Relaxed surfaces of In3Se4 (R-3m)

Miller indices refer to the conventional cell with roughly a = 4.0 Å, c = 41.4 Å. A slab's termination, or an adsorbate's site, needn't be the most stable one. Unless it was free, the lattice is the bulk crystal's, which may come from another functional.

A (0001) slab (3 In and 4 Se atoms), relaxed in r2SCAN+rVV10:
7
Lattice="4.1637 0 0 -2.0818 3.6058 0 0 0 24.7802" pbc="T T F"
Se 0 0 7.162
In 2.082 1.202 8.29
Se 2.082 1.202 10.863
In 0 2.404 12.39
Se 0 0 13.917
In 0 0 16.49
Se 2.082 1.202 17.618

A (0 1 -1 14) slab (15 In and 20 Se atoms), relaxed in r2SCAN+rVV10:
35
Lattice="4.1637 0 0 0 21.4902 0 0 0 28.4957" pbc="T T F"
In 2.082 7.323 6.935
Se 0 5.456 7.324
In 0 4.141 9.441
Se 2.082 2.468 9.512
Se 2.082 8.435 9.684
Se 2.082 11.938 10.306
In 0 10.209 10.443
Se 0 20.972 11.518
In 2.082 1.101 11.731
Se 0 5.577 11.675
In 2.082 7.37 12.112
Se 0 15.208 12.147
In 2.082 13.756 12.209
Se 0 9.137 12.894
Se 2.082 2.733 13.766
Se 2.082 18.034 13.789
In 0 19.582 13.778
In 0 4.55 14.248
Se 2.082 6.367 14.73
In 0 11.007 14.717
Se 2.082 12.556 14.706
Se 0 21.453 15.602
Se 0 15.381 16.348
In 2.082 16.834 16.287
In 2.082 1.729 16.383
Se 0 3.522 16.821
In 2.082 7.998 16.765
Se 0 9.617 16.978
In 0 20.38 18.053
Se 2.082 18.652 18.19
Se 2.082 0.664 18.812
Se 2.082 6.631 18.984
In 0 4.958 19.054
Se 0 3.643 21.172
In 2.082 1.776 21.561

A (0 1 -1 11) slab (15 In and 20 Se atoms), relaxed in r2SCAN+rVV10:
35
Lattice="4.1637 0 0 2.0818 18.801 0 0 0 28.6449" pbc="T T F"
In 4.164 16.625 6.728
Se 2.082 14.827 7.349
Se 4.164 18.059 9.326
Se 2.082 2.81 9.432
In 2.082 13.775 9.609
In 4.164 1.109 9.836
Se 4.164 12.127 9.878
Se 4.164 6.288 10.992
In 2.082 4.819 11.11
Se 2.082 15.481 11.646
In 4.164 17.314 11.873
Se 2.082 9.397 12.2
In 4.164 11.03 12.243
Se 4.164 0.367 12.41
Se 2.082 3.937 13.716
In 4.164 2.424 14.028
Se 4.164 12.912 14.06
In 2.082 14.781 14.322
In 2.082 8.337 14.617
Se 4.164 16.65 14.585
Se 4.164 6.823 14.929
Se 2.082 10.394 16.235
Se 4.164 1.363 16.445
In 4.164 18.531 16.402
In 4.164 12.247 16.772
Se 2.082 14.08 16.999
In 4.164 5.941 17.535
Se 2.082 4.473 17.653
In 2.082 9.652 18.809
Se 4.164 17.435 18.767
In 2.082 15.786 19.036
Se 4.164 7.95 19.213
Se 4.164 11.502 19.319
Se 2.082 14.735 21.296
In 4.164 12.936 21.917
